Relaxed structures: amorphous Ta0.7La0.3O1.89N0.21 on 4H-SiC

The learned potential PET-MAD made the insulator by melting and quenching. DFT then relaxed each cell, the stacks only partly.

A periodic stack with two interfaces, and hydrogen caps where the channel is cut (C120H24La9N8O66Si120Ta21), relaxed in r2SCAN:
368
Lattice="9.2284 5.328 0 -9.2284 5.328 0 0 0 45.4807" pbc="T T T"
Si 0.006 0.003 0.009
Si 1.574 2.63 0.026
Si -1.502 2.66 0.01
Si -3.074 5.281 0.007
Si -4.62 7.96 0.014
Si -1.525 7.998 0.018
Si 4.601 7.989 0.016
Si -0.026 5.317 0.051
C 0.015 1.767 0.647
C -7.679 4.436 0.58
C -4.606 4.428 0.647
C 1.53 4.424 0.613
C 4.611 4.419 0.605
C 7.689 4.441 0.643
C -6.134 7.067 0.65
C -3.062 7.08 0.579
C 0.001 7.1 0.623
C 3.078 7.099 0.631
C 6.16 7.093 0.569
C -1.546 4.423 0.658
Si 0.003 1.774 2.524
Si -7.686 4.44 2.495
Si -4.615 4.439 2.523
Si -1.541 4.436 2.531
Si 1.536 4.436 2.509
Si 4.614 4.437 2.505
Si 7.691 4.441 2.522
Si -6.15 7.094 2.523
Si -3.072 7.098 2.503
Si 0.002 7.105 2.512
Si 3.075 7.104 2.507
Si 6.153 7.1 2.498
C -1.538 0.888 3.142
C 1.538 0.888 3.142
C -6.152 3.552 3.142
C -3.076 3.552 3.142
C 0 3.552 3.142
C 3.076 3.552 3.142
C 6.152 3.552 3.142
C -4.614 6.216 3.142
C -1.538 6.216 3.142
C 1.538 6.216 3.142
C 4.614 6.216 3.142
C 0 8.88 3.142
Si -1.538 0.888 5.036
Si 1.538 0.888 5.036
Si -6.152 3.552 5.036
Si -3.076 3.552 5.036
Si 0 3.552 5.036
Si 3.076 3.552 5.036
Si 6.152 3.552 5.036
Si -4.614 6.216 5.036
Si -1.538 6.216 5.036
Si 1.538 6.216 5.036
Si 4.614 6.216 5.036
Si 0 8.88 5.036
C -3.076 1.776 5.666
C 0 1.776 5.666
C 3.076 1.776 5.666
C -7.69 4.44 5.666
C -4.614 4.44 5.666
C -1.538 4.44 5.666
C 1.538 4.44 5.666
C 4.614 4.44 5.666
C 7.69 4.44 5.666
C -3.076 7.104 5.666
C 0 7.104 5.666
C 3.076 7.104 5.666
Si -3.076 1.776 7.554
Si 0 1.776 7.554
Si 3.076 1.776 7.554
Si -7.69 4.44 7.554
Si -4.614 4.44 7.554
Si -1.538 4.44 7.554
Si 1.538 4.44 7.554
Si 4.614 4.44 7.554
Si 7.69 4.44 7.554
Si -3.076 7.104 7.554
Si 0 7.104 7.554
Si 3.076 7.104 7.554
C 0 0 8.178
C -4.614 2.664 8.178
C -1.538 2.664 8.178
C 1.538 2.664 8.178
C 4.614 2.664 8.178
C -6.152 5.328 8.178
C -3.076 5.328 8.178
C 0 5.328 8.178
C 3.076 5.328 8.178
C 6.152 5.328 8.178
C -1.538 7.992 8.178
C 1.538 7.992 8.178
Si 0 0 10.071
Si -4.614 2.664 10.071
Si -1.538 2.664 10.071
Si 1.538 2.664 10.071
Si 4.614 2.664 10.071
Si -6.152 5.328 10.071
Si -3.076 5.328 10.071
Si 0 5.328 10.071
Si 3.076 5.328 10.071
Si 6.152 5.328 10.071
Si -1.538 7.992 10.071
Si 1.538 7.992 10.071
C -3.076 1.776 10.702
C 0 1.776 10.702
C 3.076 1.776 10.702
C -7.69 4.44 10.702
C -4.614 4.44 10.702
C -1.538 4.44 10.702
C 1.538 4.44 10.702
C 4.614 4.44 10.702
C 7.69 4.44 10.702
C -3.076 7.104 10.702
C 0 7.104 10.702
C 3.076 7.104 10.702
H -3.076 1.776 11.772
H 0 1.776 11.772
H 3.076 1.776 11.772
H -7.69 4.44 11.772
H -4.614 4.44 11.772
H -1.538 4.44 11.772
H 1.538 4.44 11.772
H 4.614 4.44 11.772
H 7.69 4.44 11.772
H -3.076 7.104 11.772
H 0 7.104 11.772
H 3.076 7.104 11.772
H -3.076 1.776 15.632
H 0 1.776 15.632
H 3.076 1.776 15.632
H -7.69 4.44 15.632
H -4.614 4.44 15.632
H -1.538 4.44 15.632
H 1.538 4.44 15.632
H 4.614 4.44 15.632
H 7.69 4.44 15.632
H -3.076 7.104 15.632
H 0 7.104 15.632
H 3.076 7.104 15.632
C -3.076 1.776 16.702
C 0 1.776 16.702
C 3.076 1.776 16.702
C -7.69 4.44 16.702
C -4.614 4.44 16.702
C -1.538 4.44 16.702
C 1.538 4.44 16.702
C 4.614 4.44 16.702
C 7.69 4.44 16.702
C -3.076 7.104 16.702
C 0 7.104 16.702
C 3.076 7.104 16.702
Si 0 0 17.333
Si -4.614 2.664 17.333
Si -1.538 2.664 17.333
Si 1.538 2.664 17.333
Si 4.614 2.664 17.333
Si -6.152 5.328 17.333
Si -3.076 5.328 17.333
Si 0 5.328 17.333
Si 3.076 5.328 17.333
Si 6.152 5.328 17.333
Si -1.538 7.992 17.333
Si 1.538 7.992 17.333
C 0 0 19.227
C -4.614 2.664 19.227
C -1.538 2.664 19.227
C 1.538 2.664 19.227
C 4.614 2.664 19.227
C -6.152 5.328 19.227
C -3.076 5.328 19.227
C 0 5.328 19.227
C 3.076 5.328 19.227
C 6.152 5.328 19.227
C -1.538 7.992 19.227
C 1.538 7.992 19.227
Si -3.076 1.776 19.85
Si 0 1.776 19.85
Si 3.076 1.776 19.85
Si -7.69 4.44 19.85
Si -4.614 4.44 19.85
Si -1.538 4.44 19.85
Si 1.538 4.44 19.85
Si 4.614 4.44 19.85
Si 7.69 4.44 19.85
Si -3.076 7.104 19.85
Si 0 7.104 19.85
Si 3.076 7.104 19.85
C -3.076 1.776 21.738
C 0 1.776 21.738
C 3.076 1.776 21.738
C -7.69 4.44 21.738
C -4.614 4.44 21.738
C -1.538 4.44 21.738
C 1.538 4.44 21.738
C 4.614 4.44 21.738
C 7.69 4.44 21.738
C -3.076 7.104 21.738
C 0 7.104 21.738
C 3.076 7.104 21.738
Si -1.538 0.888 22.369
Si 1.538 0.888 22.369
Si -6.152 3.552 22.369
Si -3.076 3.552 22.369
Si 0 3.552 22.369
Si 3.076 3.552 22.369
Si 6.152 3.552 22.369
Si -4.614 6.216 22.369
Si -1.538 6.216 22.369
Si 1.538 6.216 22.369
Si 4.614 6.216 22.369
Si 0 8.88 22.369
C -1.538 0.888 24.262
C 1.538 0.888 24.262
C -6.152 3.552 24.262
C -3.076 3.552 24.262
C 0 3.552 24.262
C 3.076 3.552 24.262
C 6.152 3.552 24.262
C -4.614 6.216 24.262
C -1.538 6.216 24.262
C 1.538 6.216 24.262
C 4.614 6.216 24.262
C 0 8.88 24.262
Si -0.004 1.775 24.874
Si 3.071 1.78 24.88
Si -4.617 4.438 24.87
Si -1.53 4.443 24.878
Si 1.542 4.445 24.903
Si 4.615 4.439 24.907
Si 7.694 4.442 24.909
Si -3.075 7.108 24.871
Si -0.001 7.101 24.917
Si 3.071 7.098 24.92
Si 6.147 7.098 24.889
Si 1.535 9.764 24.899
C -4.615 4.449 26.742
C -3.083 7.106 26.743
C -0.018 1.785 26.751
C 3.05 1.782 26.776
C -1.519 4.446 26.781
C 1.549 4.446 26.792
C 4.621 4.427 26.808
C 7.698 4.449 26.805
C -0.02 7.101 26.818
C 3.063 7.101 26.817
C 6.134 7.1 26.768
C 1.529 9.768 26.809
Si -1.577 2.667 27.322
Si -6.159 5.326 27.339
Si -3.059 5.326 27.284
Si -0.003 0.019 27.407
Si -4.62 2.671 27.418
Si 1.508 2.676 27.38
Si -4.621 7.972 27.361
Si -1.567 8 27.441
Si 0.025 5.33 27.462
Si 3.097 5.322 27.485
Si 6.156 5.332 27.455
Si 1.512 7.985 27.469
O -1.566 2.678 29.004
O 1.344 2.686 29.045
O -4.61 2.783 29.013
O -6.042 5.402 29.018
O -3.064 5.362 28.972
O -4.628 7.744 29.036
O 0.035 0.246 29.067
O 0.136 5.266 29.105
O 6.137 5.331 29.062
O -1.709 7.995 29.053
O 1.434 8.032 29.093
N 3.081 5.23 29.212
Ta -4.497 5.968 29.931
Ta -0.298 1.867 30.05
Ta 1.652 4.654 30.333
La 5.099 4.24 30.698
La 3.176 7.851 30.674
La -0.398 7.745 30.828
O 0.387 3.228 31.25
O -4.72 4.628 31.304
O 1.454 6.186 31.38
O -1.103 1.163 31.604
O 2.868 3.744 31.597
O -4.101 7 31.587
O 1.316 9.216 31.756
O -2.114 9.347 32.16
O -1.102 6.093 32.467
N 5.414 6.288 32.525
Ta -4.542 5.681 32.973
Ta 7.272 5.582 33.105
O -6.367 5.85 33.234
O 3.286 8.353 33.227
La 1.497 2.801 33.262
Ta 1.412 9.418 33.625
O -3.541 4.195 33.74
O 0.021 0.085 33.774
Ta 4.878 7.542 33.836
O -0.562 3.797 33.917
Ta -0.071 5.905 33.943
O 0.439 7.824 34.027
N 1.794 5.095 34.21
O -4.094 6.973 34.382
O -2.439 1.891 34.592
O 6.71 4.573 34.832
O 4.08 6.534 35.243
Ta -1.881 3.83 35.328
O -6.945 4.344 35.392
N -1.339 5.713 35.452
Ta -3.512 8.44 35.492
Ta 2.494 5.288 35.924
O 4.22 4.027 36.106
O -3.669 3.519 36.216
O 1.595 3.691 36.571
O 1.118 6.459 36.58
O -0.964 2.952 36.721
La -5.551 4.751 36.882
La 5.932 6.436 36.852
N -2.543 7.769 36.92
Ta -0.772 6.833 37.156
O 3.738 6.296 37.885
O 1.212 1.103 37.973
Ta 0.624 2.839 38.055
O -1.329 5.711 38.424
O -0.364 8.254 38.464
O 2.71 8.956 38.691
O 7.263 5.68 38.836
O -3.702 2.716 38.967
O 1.952 3.677 39.14
O 4.959 3.419 39.156
O -0.827 2.599 39.366
Ta 3.677 7.464 39.409
La 0.45 10.083 39.505
La -2.39 7.53 39.798
Ta 3.599 4.391 39.919
Ta -2.414 1.662 40.059
O 2.487 6.165 40.194
O 5.024 6.018 40.37
O -1.17 9.083 41.132
O 3.514 8.476 41.26
O 1.551 1.154 41.473
N 3.42 3.516 41.537
O -1.385 6.074 41.477
O -1.463 0.985 41.625
O -3.004 3.615 41.646
O -4.812 5.928 41.615
O -0.099 3.594 41.772
La 1.634 6.222 42.428
Ta 3.283 1.914 42.521
Ta -4.717 4.134 42.48
Ta -1.516 4.61 42.537
Ta 0.233 1.866 42.633
Ta 7.685 4.507 42.866
N -0.129 0.094 43.74
N 1.655 2.409 43.79
O -3.048 5.09 43.818
O 6.177 5.201 43.805
O -5.932 5.259 43.787
O 1.508 7.947 43.82
O -1.522 8.201 43.842
O -4.667 2.813 43.86
O -1.302 2.766 43.854
O -0.198 5.337 43.882
O 3.004 5.345 43.865
O -4.72 7.817 43.864
Si 1.543 7.98 45.431
Si -6.12 5.297 45.455
Si 3.07 5.324 45.466
Si 6.136 5.305 45.471

A periodic stack with two interfaces, and hydrogen caps where the channel is cut (C120H24La9N8O66Si120Ta21), relaxed in r2SCAN:
368
Lattice="9.2284 5.328 0 -9.2284 5.328 0 0 0 44.9272" pbc="T T T"
Si 1.499 2.647 0.038
Si -4.573 2.674 0.007
Si 3.02 5.343 0.003
Si -3.085 5.353 0.034
Si -0.005 10.648 0.038
Si -1.526 2.652 0.13
Si -0.042 5.337 0.068
C 4.598 4.466 0.512
C 3.059 1.781 0.595
C 1.506 4.441 0.633
C -4.615 4.45 0.616
C 7.657 4.472 0.619
C -3.097 7.141 0.569
C -0.033 7.122 0.619
C 3.079 7.122 0.592
C 1.531 9.748 0.614
C -3.075 1.788 0.67
C 0 1.76 0.692
C -1.557 4.449 0.66
Si 0.002 1.767 2.547
Si 3.076 1.777 2.494
Si -4.613 4.441 2.509
Si -1.543 4.443 2.54
Si 1.534 4.437 2.524
Si 4.616 4.443 2.464
Si 7.678 4.446 2.502
Si -3.082 7.116 2.486
Si -0.009 7.111 2.514
Si 3.079 7.109 2.504
Si 6.152 7.098 2.531
Si 1.538 9.76 2.509
C -1.538 0.888 3.142
C 1.538 0.888 3.142
C -6.152 3.552 3.142
C -3.076 3.552 3.142
C 0 3.552 3.142
C 3.076 3.552 3.142
C 6.152 3.552 3.142
C -4.614 6.216 3.142
C -1.538 6.216 3.142
C 1.538 6.216 3.142
C 4.614 6.216 3.142
C 0 8.88 3.142
Si -1.538 0.888 5.036
Si 1.538 0.888 5.036
Si -6.152 3.552 5.036
Si -3.076 3.552 5.036
Si 0 3.552 5.036
Si 3.076 3.552 5.036
Si 6.152 3.552 5.036
Si -4.614 6.216 5.036
Si -1.538 6.216 5.036
Si 1.538 6.216 5.036
Si 4.614 6.216 5.036
Si 0 8.88 5.036
C -3.076 1.776 5.666
C 0 1.776 5.666
C 3.076 1.776 5.666
C -7.69 4.44 5.666
C -4.614 4.44 5.666
C -1.538 4.44 5.666
C 1.538 4.44 5.666
C 4.614 4.44 5.666
C 7.69 4.44 5.666
C -3.076 7.104 5.666
C 0 7.104 5.666
C 3.076 7.104 5.666
Si -3.076 1.776 7.554
Si 0 1.776 7.554
Si 3.076 1.776 7.554
Si -7.69 4.44 7.554
Si -4.614 4.44 7.554
Si -1.538 4.44 7.554
Si 1.538 4.44 7.554
Si 4.614 4.44 7.554
Si 7.69 4.44 7.554
Si -3.076 7.104 7.554
Si 0 7.104 7.554
Si 3.076 7.104 7.554
C 0 0 8.178
C -4.614 2.664 8.178
C -1.538 2.664 8.178
C 1.538 2.664 8.178
C 4.614 2.664 8.178
C -6.152 5.328 8.178
C -3.076 5.328 8.178
C 0 5.328 8.178
C 3.076 5.328 8.178
C 6.152 5.328 8.178
C -1.538 7.992 8.178
C 1.538 7.992 8.178
Si 0 0 10.071
Si -4.614 2.664 10.071
Si -1.538 2.664 10.071
Si 1.538 2.664 10.071
Si 4.614 2.664 10.071
Si -6.152 5.328 10.071
Si -3.076 5.328 10.071
Si 0 5.328 10.071
Si 3.076 5.328 10.071
Si 6.152 5.328 10.071
Si -1.538 7.992 10.071
Si 1.538 7.992 10.071
C -3.076 1.776 10.702
C 0 1.776 10.702
C 3.076 1.776 10.702
C -7.69 4.44 10.702
C -4.614 4.44 10.702
C -1.538 4.44 10.702
C 1.538 4.44 10.702
C 4.614 4.44 10.702
C 7.69 4.44 10.702
C -3.076 7.104 10.702
C 0 7.104 10.702
C 3.076 7.104 10.702
H -3.076 1.776 11.772
H 0 1.776 11.772
H 3.076 1.776 11.772
H -7.69 4.44 11.772
H -4.614 4.44 11.772
H -1.538 4.44 11.772
H 1.538 4.44 11.772
H 4.614 4.44 11.772
H 7.69 4.44 11.772
H -3.076 7.104 11.772
H 0 7.104 11.772
H 3.076 7.104 11.772
H -3.076 1.776 15.632
H 0 1.776 15.632
H 3.076 1.776 15.632
H -7.69 4.44 15.632
H -4.614 4.44 15.632
H -1.538 4.44 15.632
H 1.538 4.44 15.632
H 4.614 4.44 15.632
H 7.69 4.44 15.632
H -3.076 7.104 15.632
H 0 7.104 15.632
H 3.076 7.104 15.632
C -3.076 1.776 16.702
C 0 1.776 16.702
C 3.076 1.776 16.702
C -7.69 4.44 16.702
C -4.614 4.44 16.702
C -1.538 4.44 16.702
C 1.538 4.44 16.702
C 4.614 4.44 16.702
C 7.69 4.44 16.702
C -3.076 7.104 16.702
C 0 7.104 16.702
C 3.076 7.104 16.702
Si 0 0 17.333
Si -4.614 2.664 17.333
Si -1.538 2.664 17.333
Si 1.538 2.664 17.333
Si 4.614 2.664 17.333
Si -6.152 5.328 17.333
Si -3.076 5.328 17.333
Si 0 5.328 17.333
Si 3.076 5.328 17.333
Si 6.152 5.328 17.333
Si -1.538 7.992 17.333
Si 1.538 7.992 17.333
C 0 0 19.227
C -4.614 2.664 19.227
C -1.538 2.664 19.227
C 1.538 2.664 19.227
C 4.614 2.664 19.227
C -6.152 5.328 19.227
C -3.076 5.328 19.227
C 0 5.328 19.227
C 3.076 5.328 19.227
C 6.152 5.328 19.227
C -1.538 7.992 19.227
C 1.538 7.992 19.227
Si -3.076 1.776 19.85
Si 0 1.776 19.85
Si 3.076 1.776 19.85
Si -7.69 4.44 19.85
Si -4.614 4.44 19.85
Si -1.538 4.44 19.85
Si 1.538 4.44 19.85
Si 4.614 4.44 19.85
Si 7.69 4.44 19.85
Si -3.076 7.104 19.85
Si 0 7.104 19.85
Si 3.076 7.104 19.85
C -3.076 1.776 21.738
C 0 1.776 21.738
C 3.076 1.776 21.738
C -7.69 4.44 21.738
C -4.614 4.44 21.738
C -1.538 4.44 21.738
C 1.538 4.44 21.738
C 4.614 4.44 21.738
C 7.69 4.44 21.738
C -3.076 7.104 21.738
C 0 7.104 21.738
C 3.076 7.104 21.738
Si -1.538 0.888 22.369
Si 1.538 0.888 22.369
Si -6.152 3.552 22.369
Si -3.076 3.552 22.369
Si 0 3.552 22.369
Si 3.076 3.552 22.369
Si 6.152 3.552 22.369
Si -4.614 6.216 22.369
Si -1.538 6.216 22.369
Si 1.538 6.216 22.369
Si 4.614 6.216 22.369
Si 0 8.88 22.369
C -1.538 0.888 24.262
C 1.538 0.888 24.262
C -6.152 3.552 24.262
C -3.076 3.552 24.262
C 0 3.552 24.262
C 3.076 3.552 24.262
C 6.152 3.552 24.262
C -4.614 6.216 24.262
C -1.538 6.216 24.262
C 1.538 6.216 24.262
C 4.614 6.216 24.262
C 0 8.88 24.262
Si -3.07 1.774 24.913
Si 0.001 1.777 24.89
Si -4.614 4.435 24.894
Si -1.535 4.433 24.89
Si 1.547 4.436 24.911
Si 4.617 4.437 24.882
Si -6.156 7.099 24.881
Si -3.075 7.115 24.889
Si 0.008 7.102 24.889
Si 3.076 7.103 24.897
Si -1.536 9.76 24.877
Si 1.537 9.759 24.919
C -6.164 7.079 26.744
C 0.005 1.772 26.775
C -4.599 4.424 26.784
C -1.524 4.424 26.771
C 1.57 4.424 26.843
C 4.629 4.426 26.759
C -3.069 7.135 26.774
C 0.029 7.086 26.763
C 3.096 7.094 26.776
C -1.52 9.742 26.76
C -3.046 1.76 26.855
C 1.538 9.741 26.851
Si 1.542 2.626 27.427
Si 4.575 2.646 27.408
Si -6.137 5.314 27.39
Si 0.007 5.318 27.375
Si 3.131 5.332 27.41
Si 6.171 5.277 27.371
Si 9.219 5.332 27.381
Si -3.056 5.359 27.356
Si -1.492 7.958 27.374
Si 4.619 7.975 27.411
Si -1.491 2.67 27.46
Si 1.567 7.937 27.517
O -3.016 5.515 28.939
O 6.218 5.04 29.045
O -6.113 5.41 29.037
O -0.035 5.379 29.01
O 8.979 5.385 29.028
O 1.475 2.454 29.076
O -1.371 2.721 29.124
N 4.281 2.704 29.094
O 3.396 5.418 29.065
O 4.568 7.942 29.071
O -1.262 7.991 29.058
N 1.632 7.699 29.216
Ta -6.238 6.903 30.232
Ta -1.404 9.688 30.222
Ta 4.644 4.264 30.345
Ta 0.027 6.707 30.364
Ta 3.211 7.169 30.385
La -3.227 4.157 30.577
Ta -0.255 2.214 30.755
O 1.398 1.271 31.249
O 6.265 3.754 31.191
O -0.242 8.526 31.311
O 3.415 3.199 31.423
O 1.586 6.408 31.44
O 0.392 3.711 31.481
N 4.239 5.795 31.506
O -1.247 5.927 31.476
O -5.008 6.014 31.505
O -5.285 3.059 31.602
O 8.283 5.537 31.611
O -1.94 2.45 31.727
La 2.302 4.579 32.925
O -3.355 4.356 33.102
La 5.451 7.101 33.147
Ta -0.386 9.364 33.186
Ta -4.376 5.884 33.302
O -3.023 7.007 33.649
O -8.21 4.958 33.77
La -1.204 5.537 33.935
O -0.213 7.697 33.937
O 7.379 4.801 34.22
O 1.194 3.384 34.39
O 3.983 5.547 34.577
N -5.434 5.878 34.915
La 1.53 1.412 35.4
O 4.139 8.196 35.436
O -2.887 4.508 35.639
Ta 7.307 4.888 36.163
Ta 3.898 6.429 36.205
O 6.09 6.406 36.175
Ta -5.033 4.623 36.307
O -0.504 5.322 36.297
O 9.059 5.404 36.444
O 2.027 6.481 36.41
O -2.302 8.537 36.753
O -6.674 4.867 37.08
Ta -2.165 4.628 37.395
Ta 0.553 6.228 37.635
O -3.927 5.293 37.802
O 4.452 5.488 37.761
O 1.624 2.198 37.899
N -2.114 2.891 38.12
O 0.376 7.982 38.212
O 4.254 7.982 38.173
O 7.295 5.271 38.365
Ta 6.03 6.677 38.452
O -1.201 5.856 38.59
O 1.533 5.011 38.69
La -8.439 5.175 38.73
La -1.961 8.096 39.138
Ta 1.907 3.247 39.389
O 3.635 2.987 39.943
O -6.497 4.425 39.987
Ta 3.782 8.222 39.994
N 5.431 6.745 40.358
O 1.096 1.832 40.487
O -0.317 9.466 40.585
O -3.002 6.407 40.734
O 2.661 6.845 40.814
O 6.406 3.867 40.981
O -4.23 3.807 41.104
O -0.243 6.627 41.123
O 1.247 4.251 41.203
N -1.553 3.816 41.289
O -1.239 1.251 41.367
La -5.269 6.083 41.511
La 4.423 4.616 41.647
Ta -1.761 5.629 41.836
Ta -2.978 2.302 41.948
Ta 0.019 2.717 41.905
Ta 7.862 4.57 42.076
Ta 1.355 6.245 42.081
N 6.241 5.622 43.053
O 4.46 2.676 43.159
O -1.518 8.225 43.228
O -4.333 2.622 43.308
O 1.291 2.601 43.327
O -6.158 5.259 43.302
O -2.992 5.402 43.306
O -0.107 5.364 43.32
O 2.761 5.385 43.279
O 1.439 7.717 43.266
O -0.029 10.586 43.341
O -1.435 2.624 43.422
Si 4.568 2.673 44.797
Si 6.155 5.407 44.798
Si -6.168 5.318 44.904
Si 1.517 7.979 44.922
Si -1.557 8.054 44.882
